Relaxed structures: GaAs/Al0.4375Ga0.5625As on AlAs0.9375P0.0625(001)

Each layer is strained to the substrate's lattice, and an alloy is one quasirandom cell.

A superlattice of the two layers (Al10As48Ga38), relaxed in r2SCAN:
96
Lattice="7.9945 0 0 0 7.9945 0 0 0 33.9322" pbc="T T T"
Ga 3.999 0 0.703
Ga 7.993 0 0.702
Ga 3.999 3.997 0.703
Ga 7.993 3.997 0.702
As 1.999 0 2.115
As 1.999 3.997 2.115
As 5.996 3.998 2.117
As 5.996 7.993 2.117
Ga 1.999 1.999 3.529
Ga 5.996 1.999 3.529
Ga 1.999 5.996 3.529
Ga 5.996 5.996 3.53
As 0 1.999 4.943
As 3.997 1.999 4.943
As 0 5.996 4.943
As 3.997 5.996 4.943
Ga 0 0 6.356
Ga 3.997 0 6.356
Ga 0 3.997 6.356
Ga 3.997 3.997 6.356
As 1.999 0 7.769
As 5.996 0 7.769
As 1.999 3.997 7.769
As 5.996 3.997 7.769
Ga 1.998 1.999 9.182
Ga 5.996 1.999 9.182
Ga 1.998 5.996 9.182
Ga 5.996 5.996 9.182
As 0 1.999 10.595
As 3.997 1.999 10.594
As 0 5.996 10.595
As 3.997 5.996 10.594
Ga 0 0 12.008
Ga 3.997 0 12.006
Ga 0 3.997 12.008
Ga 3.997 3.997 12.006
As 2 0 13.419
As 5.994 0 13.418
As 2 3.997 13.419
As 5.994 3.997 13.418
Ga 1.999 1.999 14.832
Ga 5.995 1.999 14.832
Ga 1.999 5.996 14.831
Ga 5.995 5.996 14.83
As 0 1.998 16.247
As 3.997 1.998 16.247
As 3.998 5.996 16.245
As 7.993 5.996 16.245
Al 0.001 3.999 17.653
Ga 3.998 3.999 17.661
Al 0.001 7.993 17.654
Ga 3.998 7.993 17.663
As 1.995 0.002 19.073
As 5.999 0 19.072
As 1.997 3.996 19.071
As 5.998 3.997 19.07
Al 2.001 2.001 20.487
Ga 5.993 2 20.491
Ga 2.001 5.994 20.486
Ga 5.993 5.994 20.488
As 0.002 1.997 21.901
As 3.996 1.999 21.903
As 0 5.998 21.9
As 3.997 5.996 21.902
Al 7.993 0 23.316
Ga 3.999 3.999 23.316
Ga 7.993 3.999 23.314
Ga 4 7.994 23.317
As 1.997 0.001 24.731
As 5.998 0.001 24.733
As 2 3.997 24.733
As 5.995 3.995 24.734
Al 1.999 1.998 26.145
Al 1.998 5.997 26.141
Ga 5.993 5.995 26.146
Al 5.995 1.997 26.151
As 0.001 1.998 27.561
As 3.996 2 27.561
As 0.001 5.996 27.56
As 3.994 5.995 27.561
Al 0 3.999 28.973
Ga 3.999 3.999 28.981
Al 0 7.993 28.973
Ga 3.999 7.993 28.98
As 1.996 0.001 30.391
As 5.999 0 30.391
As 1.996 3.997 30.391
As 5.999 3.997 30.392
Al 2.002 1.999 31.805
Ga 5.993 1.999 31.81
Ga 2.001 5.996 31.806
Ga 5.993 5.996 31.807
As 0.003 1.999 33.218
As 3.996 1.999 33.221
As 0 5.996 33.22
As 3.997 5.996 33.222
